Relaxed structures from a DFT study of an O vacancy near the interface of amorphous HfO2 on amorphous InGaZnO4

They can include metastable forms and reference structures, such as a clean host or a free molecule. Learned potentials proposed many of the starting structures, and made any amorphous part.

A periodic cell (Ga20Hf40In20O159Zn20), relaxed in r2SCAN:
259
Lattice="11 0 0 0 11 0 0 0 26.3517" pbc="T T T"
O 7.929 1.014 0.026
O 6.131 8.357 0.067
In 1.793 9.285 0.233
O 5.246 0.05 0.445
O 4.466 5.679 0.443
Ga 0.912 4.344 0.711
O 3.508 8.237 0.679
In 9.556 2.157 0.882
O 10.4 5.572 0.86
Zn 5.313 1.992 1.007
O 0.272 7.938 1.124
O 7.666 9.751 1.512
Zn 7.06 7.515 1.593
O 7.237 5.416 1.731
In 4.905 9.552 1.824
O 0.815 10.273 1.829
In 1.936 1.034 1.899
In 9.751 9.57 1.857
O 0.849 2.861 1.985
O 1.9 5.384 1.958
Zn 7.347 0.573 2.068
O 3.724 2.137 2.172
Ga 9.059 5.503 2.232
In 3.72 6.572 2.233
O 6.718 2.4 2.342
O 8.857 7.45 2.307
Ga 0.728 6.776 2.492
O 9.356 0.79 2.579
O 9.287 3.64 2.633
O 5.443 7.734 2.769
O 3.264 10.448 2.804
Zn 2.988 3.749 2.872
Zn 6.268 4.172 2.949
O 2.061 7.821 3.155
O 4.559 4.833 3.439
O 5.897 10.85 3.362
O 10.519 5.921 3.629
Ga 1.677 9.623 3.554
Zn 4.292 0.935 3.707
In 0.162 3.841 3.779
Zn 8.213 2.464 3.874
O 10.414 9.279 3.911
O 1.281 0.639 4.055
In 10.252 0.373 4.566
O 2.047 4.033 4.564
O 7.753 5.994 4.624
In 9.216 7.602 4.55
In 5.914 7.169 4.736
Ga 6.888 10.394 4.818
O 3.816 6.802 4.893
O 6.823 3.318 5.013
O 7.378 8.675 4.95
O 8.208 0.732 5.131
O 10.245 2.636 5.165
O 3.794 1.784 5.36
O 2.199 9.483 5.382
In 3.717 4.787 5.525
Ga 7.345 4.795 5.984
Ga 3.095 8.025 6.015
In 2.091 0.627 6.057
Zn 5.48 2.199 6.072
O 5.981 0.154 6.241
O 5.683 5.551 6.362
O 0.056 10.697 6.424
O 10.002 7.493 6.502
O 4.818 8.532 6.647
Zn 0.501 8.754 6.783
Ga 10.733 3.069 6.906
Ga 7.771 1.042 7.006
O 1.928 7.375 7.241
O 0.179 4.77 7.428
Ga 4.881 10.219 7.411
O 1.109 1.945 7.497
O 8.431 4.863 7.474
O 3.354 4.372 7.568
Ga 9.845 6.083 7.639
Zn 5.614 7.046 7.636
O 9.275 2.17 7.681
O 6.551 2.308 7.698
O 3.154 10.753 7.736
O 8.479 10.562 7.799
Zn 1.856 5.633 8.089
In 10.41 0.293 8.314
O 7.215 7.355 8.598
O 0.687 9.469 8.776
Zn 2.265 2.421 8.931
O 5.783 10.48 8.944
In 8.033 3.325 9.03
Ga 4.631 4.418 8.977
O 4.574 6.331 9.119
In 7.519 9.314 9.137
Ga 2.381 10.088 9.349
O 10.289 6.624 9.4
Zn 5.592 1.326 9.579
O 4.106 2.739 9.596
O 6.326 4.489 9.862
O 10.023 1.02 10.144
O 2.1 5.933 10.077
Ga 10.843 8.371 10.05
O 3.616 8.945 10.11
O 2.117 0.664 10.206
O 9.2 9.048 10.337
O 7.27 1.885 10.391
In 6.426 6.612 10.434
Ga 3.425 7.14 10.412
O 1.401 3.074 10.631
O 9.011 3.982 10.879
Ga 9.629 5.724 10.904
O 6.41 8.774 11.019
Zn 0.567 1.303 11.185
O 4.823 0.644 11.302
Ga 1.64 4.704 11.418
O 1.03 8.693 11.388
Ga 4.886 9.819 11.415
In 8.574 0.554 11.586
In 3.303 1.995 11.599
O 8.174 6.597 11.609
Zn 6.849 3.287 11.708
O 4.665 6.658 11.739
O 0.072 5.53 12.017
O 3.266 4.089 12.183
In 8.208 8.943 12.337
O 10.687 1.426 12.88
In 9.682 3.222 12.869
Ga 4.418 5.284 12.903
O 7.863 2.07 13.004
O 4.063 9.24 12.965
O 6.153 4.501 13.106
Ga 1.024 8.29 13.13
O 2.455 1.135 13.329
O 6.542 10.473 13.297
Zn 7.568 5.907 13.411
O 2.033 6.695 13.433
O 0.755 3.807 13.735
O 10.39 7.654 13.788
O 7.44 7.773 13.925
O 9.148 4.877 14.003
Zn 5.724 8.836 13.988
Zn 3.213 10.485 14.124
Hf 0.259 5.726 14.192
Hf 6.831 0.972 14.536
Hf 1.056 1.944 14.509
O 4.321 5.586 14.723
O 1.842 8.942 14.71
O 5.062 2.151 14.815
Hf 3.111 7.234 15.231
Zn 8.96 7.639 15.237
O 10.125 2.629 15.437
Hf 5.706 4.056 15.386
O 8.329 0.048 15.462
O 7.438 2.899 15.603
O 4.796 8.326 15.58
O 0.356 0.316 15.658
O 1.625 5.838 15.775
O 2.281 2.595 16.006
O 7.051 5.451 16.017
O 10.071 6.058 15.982
O 3.013 10.914 16.041
O 5.686 10.92 15.971
Hf 8.936 4.236 16.102
Hf 9.621 0.985 16.489
Hf 4.328 1.369 16.595
Hf 1.329 9.804 16.685
O 7.78 8.074 16.76
O 4.812 3.634 17.082
O 2.456 7.892 17.132
O 10.785 8.282 17.108
Hf 6.02 9.225 17.079
O 10.981 4.188 17.433
Hf 0.631 6.434 17.435
Hf 1.806 3.323 17.777
O 10.191 10.589 17.932
O 8.416 4.638 17.978
Hf 6.878 6.143 18.032
O 5.292 7.529 18.039
O 5.792 1.42 18.097
O 9.223 2.03 18.222
Hf 9.073 8.779 18.256
O 3.321 2.064 18.431
O 7.476 10.068 18.402
O 2.065 10.261 18.434
O 2.16 5.207 18.566
O 4.869 10.005 18.636
O 0.804 2.005 18.948
Hf 3.548 8.462 19.024
Hf 5.195 3.125 19.141
Hf 9.901 3.831 19.206
O 8.152 7.171 19.181
O 5.875 5.05 19.305
O 10.627 6.008 19.251
Hf 9.88 0.663 19.656
O 1.654 7.751 19.687
Hf 6.301 0.251 19.769
Hf 2.54 0.728 19.841
O 10.037 8.706 20.042
O 6.845 2.416 20.2
Hf 1.439 5.796 20.408
O 4.555 1.241 20.473
O 8.683 4.776 20.498
O 8.269 0.03 20.697
O 0.542 0.129 20.717
O 0.489 4.074 20.728
O 4.263 7.5 20.66
O 3.003 9.846 20.664
O 9.657 2.342 20.811
O 4.187 3.836 20.797
Hf 9.305 6.673 20.895
Hf 0.799 9.066 21.104
O 2.286 2.006 21.47
O 6.049 9.933 21.484
Hf 7.629 3.507 21.691
Hf 4.655 5.678 21.659
O 0.206 6.967 21.77
O 7.943 7.803 21.829
Hf 0.407 2.356 21.918
O 2.565 5.881 22.05
O 6.556 5.209 22.151
Hf 4.175 2.318 22.34
Hf 4.222 9.193 22.293
Hf 7.981 9.755 22.341
O 2.128 8.634 22.639
O 10.152 9.501 22.577
O 4.04 0.184 22.856
O 6.214 2.433 22.875
O 8.985 5.62 22.857
O 5.123 7.357 23.105
O 4.205 4.28 23.236
O 8.754 2.908 23.292
O 0.607 0.857 23.458
Hf 7.288 6.701 23.531
Hf 1.563 6.924 23.507
O 0.467 3.46 23.552
O 8.566 0.106 23.943
O 7.337 8.744 24.07
O 3.323 2.106 24.315
Hf 9.698 4.437 24.397
Hf 10.433 10.423 24.377
O 6.165 0.296 24.543
O 4.017 9.234 24.523
Hf 7.334 1.999 24.583
O 0.116 6.016 24.634
O 2.993 6.307 24.737
Hf 4.17 0.221 24.881
O 5.946 5.789 24.857
O 0.651 8.613 24.898
Hf 1.245 2.043 25.019
Hf 4.053 4.312 25.206
O 8.521 6.323 25.253
Hf 4.638 7.379 25.332
O 5.619 3.027 25.73
O 8.267 3.591 25.664
Hf 7.304 10.002 25.762
O 10.842 0.783 25.931
O 10.783 3.315 25.928
Hf 10.179 7.277 25.889
O 9.339 9.252 25.896
O 2.3 3.679 26.012
O 2.423 0.368 26.101
Zn 6.885 4.841 26.279

A periodic cell (Ga20Hf40In20O159Zn20, charge +1, net moment 1 μB), relaxed in r2SCAN:
259
Lattice="11 0 0 0 11 0 0 0 26.3517" pbc="T T T"
O 7.924 1.016 0.018
O 6.13 8.358 0.049
In 1.777 9.289 0.239
O 5.226 0.059 0.449
O 4.457 5.684 0.434
Ga 0.899 4.338 0.709
O 3.503 8.248 0.668
In 9.551 2.163 0.887
O 10.385 5.569 0.86
Zn 5.294 1.999 1.008
O 0.269 7.935 1.118
O 7.651 9.764 1.506
Zn 7.05 7.532 1.591
O 7.232 5.436 1.712
In 4.892 9.569 1.836
O 0.8 10.28 1.833
In 1.924 1.045 1.908
In 9.738 9.576 1.86
O 0.803 2.852 1.972
O 1.89 5.379 1.958
Zn 7.326 0.579 2.081
O 3.709 2.16 2.183
Ga 9.048 5.514 2.244
In 3.704 6.59 2.212
O 8.851 7.468 2.297
O 6.689 2.408 2.352
Ga 0.724 6.78 2.495
O 9.324 0.808 2.594
O 9.266 3.651 2.642
O 5.428 7.749 2.76
O 3.25 10.462 2.81
Zn 2.995 3.773 2.898
Zn 6.247 4.196 2.911
O 2.06 7.828 3.15
O 4.56 4.888 3.448
O 5.89 10.858 3.403
O 10.51 5.937 3.631
Ga 1.665 9.628 3.563
Zn 4.282 0.95 3.712
In 0.156 3.85 3.774
Zn 8.186 2.482 3.874
O 10.406 9.298 3.916
O 1.264 0.66 4.057
In 9.201 7.623 4.542
In 10.236 0.399 4.563
O 2.042 4.049 4.582
O 7.745 6.003 4.583
In 5.897 7.173 4.721
Ga 6.868 10.402 4.869
O 6.823 3.32 5.045
O 3.804 6.844 4.956
O 7.356 8.679 4.985
O 8.199 0.735 5.182
O 10.25 2.681 5.198
O 3.793 1.766 5.383
O 2.182 9.504 5.397
In 3.717 4.819 5.542
Ga 7.349 4.826 5.96
In 2.074 0.66 6.055
Zn 5.467 2.232 6.086
Ga 3.097 8.073 6.078
O 6.004 0.152 6.344
O 5.701 5.588 6.392
O 0.038 10.737 6.432
O 9.989 7.554 6.501
O 4.807 8.562 6.748
Zn 0.482 8.809 6.785
Ga 10.729 3.153 6.926
Ga 7.758 1.067 7.041
O 1.916 7.478 7.328
O 1.082 1.986 7.539
O 8.409 4.952 7.476
Ga 4.862 10.247 7.488
O 3.33 4.439 7.6
O 0.133 4.843 7.556
O 9.262 2.224 7.69
O 6.515 2.33 7.741
Ga 9.812 6.187 7.672
Zn 5.68 7.077 7.658
O 3.124 10.775 7.757
O 8.463 10.63 7.95
Zn 1.847 5.705 8.091
In 10.427 0.42 8.295
O 7.257 7.41 8.686
O 0.617 9.569 8.835
Zn 2.242 2.436 8.984
In 8.017 3.417 8.986
Ga 4.613 4.45 8.984
O 5.679 10.476 9.111
O 4.61 6.374 9.174
In 7.505 9.367 9.243
Ga 2.353 10.108 9.346
O 10.185 6.887 9.445
Zn 5.606 1.42 9.548
O 4.09 2.772 9.622
O 6.301 4.497 9.932
O 2.089 5.976 10.103
O 10.122 0.986 10.205
Ga 10.76 8.585 10.154
O 3.567 8.978 10.18
O 2.225 0.666 10.271
O 7.332 1.904 10.322
Ga 3.431 7.162 10.439
In 6.41 6.619 10.481
O 1.366 3.046 10.687
O 9.114 4.047 10.731
O 9.149 9.376 10.682
Ga 9.659 5.79 10.852
O 6.449 8.775 11.096
Ga 4.942 9.929 11.243
Zn 0.669 1.19 11.283
O 5.011 0.779 11.419
Ga 1.638 4.7 11.386
In 8.61 0.693 11.54
O 0.945 8.863 11.494
In 3.367 2.009 11.654
Zn 6.752 3.261 11.661
O 8.18 6.562 11.659
O 4.643 6.737 11.834
O 0.059 5.521 12.007
O 3.249 4.109 12.182
In 8.301 8.635 12.458
In 9.759 3.289 12.675
O 10.596 1.391 12.871
O 7.888 2.224 12.933
Ga 4.397 5.287 12.912
O 4.355 9.511 12.958
O 7.6 10.575 12.98
O 6.103 4.478 13.092
Ga 0.935 8.343 13.197
O 2.4 1.09 13.301
Zn 7.549 5.78 13.486
O 1.94 6.735 13.451
O 0.735 3.786 13.724
O 10.205 7.761 13.708
Zn 5.622 8.478 13.853
O 9.176 4.824 13.973
O 7.33 7.65 14.006
Hf 0.245 5.675 14.172
Zn 3.268 10.495 14.159
Hf 6.993 1 14.481
Hf 1.012 1.904 14.513
O 5.125 2.087 14.714
O 4.286 5.539 14.736
O 1.857 8.943 14.711
Hf 5.688 3.986 15.333
Hf 3.055 7.171 15.264
Zn 8.966 7.598 15.309
O 10.156 2.576 15.475
O 4.73 8.261 15.534
O 8.325 0.033 15.558
O 0.361 0.261 15.65
O 7.459 2.793 15.552
O 5.722 10.828 15.725
O 1.597 5.757 15.763
O 7.072 5.357 15.938
O 10.071 6.02 15.934
O 2.267 2.551 15.953
Hf 8.964 4.176 16.07
O 3.032 10.867 16.07
Hf 9.657 0.949 16.546
Hf 4.381 1.309 16.529
Hf 1.316 9.765 16.705
O 7.76 8.023 16.752
O 4.779 3.518 16.993
Hf 6.003 9.202 17.015
O 2.414 7.835 17.13
O 10.749 8.232 17.075
O 10.993 4.168 17.415
Hf 0.617 6.379 17.441
Hf 1.828 3.285 17.741
O 8.46 4.622 17.925
O 5.814 1.341 18.017
Hf 6.904 6.114 17.963
O 5.301 7.496 17.98
O 10.219 10.544 17.955
O 9.225 1.995 18.245
Hf 9.057 8.745 18.269
O 3.332 2.003 18.377
O 7.453 10.017 18.362
O 2.053 10.213 18.438
O 2.158 5.172 18.55
O 4.854 9.969 18.553
O 0.817 1.982 18.906
Hf 3.561 8.409 19.019
Hf 5.202 3.054 19.095
O 5.915 4.933 19.118
Hf 9.92 3.799 19.2
O 10.626 5.98 19.244
O 8.149 7.127 19.166
Hf 6.307 0.199 19.747
Hf 9.894 0.626 19.683
O 1.652 7.722 19.67
Hf 2.557 0.695 19.814
O 10.031 8.677 20.033
O 6.85 2.349 20.16
O 4.563 1.204 20.431
Hf 1.446 5.774 20.404
O 8.678 4.731 20.474
O 4.253 7.415 20.623
O 3.043 9.809 20.637
O 0.569 0.1 20.709
O 0.492 4.05 20.707
O 8.266 10.981 20.664
O 9.678 2.303 20.818
O 4.258 3.822 20.778
Hf 9.297 6.633 20.895
Hf 0.799 9.033 21.091
O 2.303 1.996 21.428
O 6.045 9.903 21.449
Hf 7.601 3.473 21.664
Hf 4.622 5.655 21.727
O 0.203 6.948 21.754
O 7.939 7.784 21.809
Hf 0.429 2.337 21.917
O 6.551 5.191 22.118
O 2.535 5.842 22.066
Hf 4.176 2.293 22.328
Hf 4.219 9.193 22.293
Hf 7.985 9.73 22.337
O 2.128 8.615 22.618
O 10.146 9.491 22.559
O 4.05 0.172 22.84
O 6.202 2.406 22.85
O 8.986 5.618 22.837
O 5.114 7.351 23.093
O 4.187 4.248 23.245
O 8.721 2.912 23.277
O 0.612 0.844 23.448
O 0.46 3.449 23.54
Hf 7.286 6.69 23.515
Hf 1.546 6.918 23.516
O 8.56 0.089 23.931
O 7.332 8.73 24.054
O 3.303 2.078 24.292
Hf 9.69 4.423 24.384
Hf 10.427 10.414 24.371
O 6.156 0.287 24.543
O 4.007 9.231 24.508
Hf 7.315 1.999 24.587
O 0.102 6.006 24.631
O 2.989 6.304 24.726
O 5.933 5.782 24.837
Hf 4.16 0.216 24.883
O 0.644 8.602 24.89
Hf 1.238 2.03 25.019
Hf 4.048 4.309 25.222
O 8.51 6.307 25.236
Hf 4.633 7.383 25.33
O 5.604 3.009 25.713
O 8.259 3.587 25.655
Hf 7.304 10.001 25.757
O 10.829 0.773 25.916
O 10.774 3.312 25.914
Hf 10.167 7.268 25.892
O 9.33 9.243 25.889
O 2.295 3.666 26.013
O 2.414 0.368 26.101
Zn 6.917 4.877 26.254

A periodic cell (Ga20Hf40In20O159Zn20, charge +2), relaxed in r2SCAN:
259
Lattice="11 0 0 0 11 0 0 0 26.3517" pbc="T T T"
O 7.916 1.016 0.03
O 6.123 8.367 0.058
In 1.771 9.301 0.236
O 4.459 5.689 0.443
O 5.227 0.065 0.458
Ga 0.91 4.343 0.712
O 3.496 8.257 0.673
In 9.548 2.165 0.877
O 10.405 5.588 0.885
Zn 5.29 2 1
O 0.255 7.956 1.126
O 7.66 9.758 1.514
Zn 7.055 7.543 1.588
O 7.239 5.444 1.7
In 4.89 9.571 1.834
O 0.804 10.29 1.847
In 1.933 1.051 1.909
In 9.743 9.578 1.863
O 0.825 2.865 1.989
O 1.896 5.383 1.97
Zn 7.322 0.578 2.071
O 3.717 2.167 2.195
In 3.696 6.604 2.203
Ga 9.051 5.516 2.252
O 8.844 7.464 2.328
O 6.675 2.41 2.369
Ga 0.713 6.781 2.488
O 9.316 0.827 2.604
O 9.267 3.655 2.647
Zn 6.22 4.208 2.84
O 5.426 7.747 2.76
O 3.256 10.467 2.824
Zn 2.99 3.783 2.893
O 2.051 7.828 3.155
O 5.898 10.857 3.409
O 4.567 4.891 3.464
O 10.516 5.936 3.647
Ga 1.671 9.63 3.562
Zn 4.294 0.957 3.713
In 0.158 3.854 3.778
Zn 8.169 2.485 3.859
O 10.395 9.306 3.926
O 1.268 0.665 4.068
In 9.198 7.622 4.546
In 10.237 0.407 4.56
O 2.049 4.047 4.592
O 7.746 5.99 4.598
In 5.901 7.149 4.706
Ga 6.872 10.388 4.871
O 3.811 6.851 4.961
O 7.344 8.661 5.002
O 6.846 3.283 5.093
O 8.205 0.715 5.194
O 10.26 2.685 5.205
O 3.802 1.766 5.394
O 2.177 9.501 5.404
In 3.712 4.829 5.54
Ga 7.348 4.811 5.968
In 2.077 0.658 6.056
Zn 5.481 2.205 6.09
Ga 3.098 8.074 6.082
O 6.007 0.138 6.349
O 5.698 5.573 6.393
O 0.037 10.738 6.434
O 9.985 7.547 6.507
O 4.799 8.557 6.768
Zn 0.48 8.805 6.772
Ga 10.732 3.144 6.931
Ga 7.762 1.055 7.042
O 1.91 7.464 7.318
O 1.087 1.982 7.54
O 8.408 4.946 7.485
Ga 4.863 10.241 7.496
O 3.337 4.442 7.59
O 0.132 4.834 7.561
O 9.263 2.216 7.692
Ga 9.813 6.178 7.673
Zn 5.677 7.068 7.654
O 6.515 2.309 7.756
O 3.124 10.773 7.758
O 8.46 10.623 7.961
Zn 1.846 5.697 8.091
In 10.426 0.407 8.295
O 7.248 7.405 8.686
O 0.617 9.555 8.828
Zn 2.241 2.417 8.99
In 8.016 3.405 8.989
Ga 4.604 4.452 8.989
O 5.68 10.473 9.116
O 4.605 6.368 9.17
In 7.501 9.359 9.249
Ga 2.349 10.1 9.345
O 10.176 6.875 9.444
Zn 5.612 1.42 9.554
O 4.088 2.773 9.614
O 6.301 4.496 9.915
O 2.091 5.961 10.097
Ga 10.759 8.571 10.146
O 10.13 0.969 10.202
O 3.566 8.97 10.169
O 2.222 0.661 10.263
O 7.338 1.904 10.333
Ga 3.424 7.156 10.436
In 6.403 6.615 10.483
O 1.369 3.04 10.686
O 9.105 4.043 10.732
O 9.152 9.359 10.675
Ga 9.648 5.786 10.86
O 6.447 8.772 11.09
Ga 4.941 9.926 11.238
Zn 0.674 1.185 11.288
O 5.001 0.777 11.408
Ga 1.633 4.694 11.394
O 0.952 8.84 11.477
In 8.63 0.702 11.553
In 3.364 2.009 11.656
Zn 6.769 3.271 11.665
O 8.169 6.558 11.659
O 4.638 6.731 11.82
O 0.057 5.524 11.999
O 3.256 4.107 12.17
In 8.305 8.632 12.457
In 9.757 3.29 12.691
O 10.581 1.386 12.857
O 7.889 2.226 12.936
Ga 4.396 5.287 12.912
O 4.357 9.513 12.952
O 7.607 10.574 12.966
O 6.106 4.488 13.077
Ga 0.938 8.337 13.188
O 2.387 1.085 13.284
O 1.941 6.728 13.44
Zn 7.541 5.79 13.52
O 0.736 3.784 13.703
O 10.202 7.769 13.692
Zn 5.63 8.507 13.871
O 9.176 4.831 13.967
O 7.332 7.666 14.008
Hf 0.246 5.674 14.169
Zn 3.263 10.493 14.155
Hf 6.994 1 14.483
Hf 1.013 1.903 14.517
O 5.125 2.088 14.706
O 4.288 5.538 14.731
O 1.857 8.941 14.699
Hf 5.688 3.982 15.332
Hf 3.054 7.173 15.261
Zn 8.982 7.614 15.317
O 10.158 2.577 15.459
O 4.726 8.262 15.535
O 8.327 0.027 15.55
O 0.359 0.262 15.642
O 7.461 2.788 15.553
O 5.721 10.824 15.715
O 1.595 5.755 15.757
O 2.264 2.556 15.944
O 7.077 5.357 15.923
O 10.072 6.022 15.925
Hf 8.967 4.178 16.074
O 3.027 10.87 16.061
Hf 9.654 0.95 16.54
Hf 4.38 1.308 16.526
Hf 1.312 9.766 16.704
O 7.76 8.024 16.751
O 4.779 3.517 16.987
Hf 6.003 9.205 17.019
O 2.409 7.836 17.124
O 10.742 8.232 17.066
O 10.988 4.169 17.407
Hf 0.616 6.38 17.439
Hf 1.825 3.288 17.737
O 8.458 4.627 17.923
O 10.221 10.546 17.947
O 5.811 1.34 18.011
Hf 6.905 6.118 17.959
O 5.299 7.497 17.977
O 9.225 1.999 18.237
Hf 9.056 8.748 18.269
O 3.329 2.004 18.369
O 7.453 10.02 18.36
O 2.05 10.216 18.434
O 2.154 5.172 18.546
O 4.851 9.971 18.552
O 0.815 1.99 18.905
Hf 3.561 8.408 19.019
Hf 5.2 3.055 19.092
O 5.915 4.931 19.11
Hf 9.92 3.802 19.201
O 10.625 5.981 19.241
O 8.147 7.13 19.166
Hf 6.305 0.201 19.747
Hf 9.891 0.628 19.678
O 1.651 7.723 19.667
Hf 2.556 0.698 19.811
O 10.032 8.68 20.032
O 6.847 2.348 20.155
O 4.559 1.207 20.428
Hf 1.444 5.775 20.404
O 8.68 4.733 20.478
O 4.253 7.418 20.624
O 3.038 9.81 20.634
O 0.565 0.105 20.708
O 0.489 4.053 20.711
O 8.265 10.982 20.663
O 9.677 2.304 20.813
O 4.262 3.825 20.778
Hf 9.296 6.638 20.893
Hf 0.8 9.036 21.089
O 2.302 1.999 21.426
O 6.043 9.906 21.449
Hf 7.596 3.473 21.658
Hf 4.622 5.658 21.727
O 0.204 6.951 21.753
O 7.937 7.789 21.809
Hf 0.428 2.335 21.912
O 6.552 5.195 22.119
O 2.535 5.843 22.067
Hf 4.174 2.296 22.326
Hf 4.217 9.195 22.291
Hf 7.982 9.735 22.335
O 2.127 8.617 22.618
O 10.142 9.496 22.562
O 4.05 0.175 22.841
O 8.989 5.63 22.844
O 6.201 2.405 22.852
O 5.112 7.356 23.095
O 4.188 4.25 23.247
O 8.72 2.916 23.27
O 0.613 0.846 23.453
O 0.457 3.446 23.542
Hf 7.286 6.694 23.513
Hf 1.548 6.918 23.513
O 8.557 0.097 23.937
O 7.334 8.732 24.058
O 3.301 2.079 24.293
Hf 9.698 4.42 24.372
Hf 10.427 10.418 24.368
O 6.156 0.285 24.548
O 4.003 9.235 24.512
Hf 7.316 1.996 24.581
O 0.105 6.007 24.635
O 2.99 6.308 24.731
O 5.931 5.787 24.838
Hf 4.16 0.219 24.881
O 0.644 8.606 24.893
Hf 1.241 2.037 25.02
Hf 4.056 4.313 25.223
O 8.509 6.308 25.25
Hf 4.63 7.389 25.327
O 5.609 3.011 25.714
O 8.273 3.577 25.655
Hf 7.307 10 25.757
O 10.828 0.781 25.922
O 10.782 3.325 25.925
Hf 10.17 7.271 25.889
O 9.331 9.246 25.891
O 2.306 3.667 26.022
O 2.416 0.374 26.112
Zn 6.951 4.896 26.231
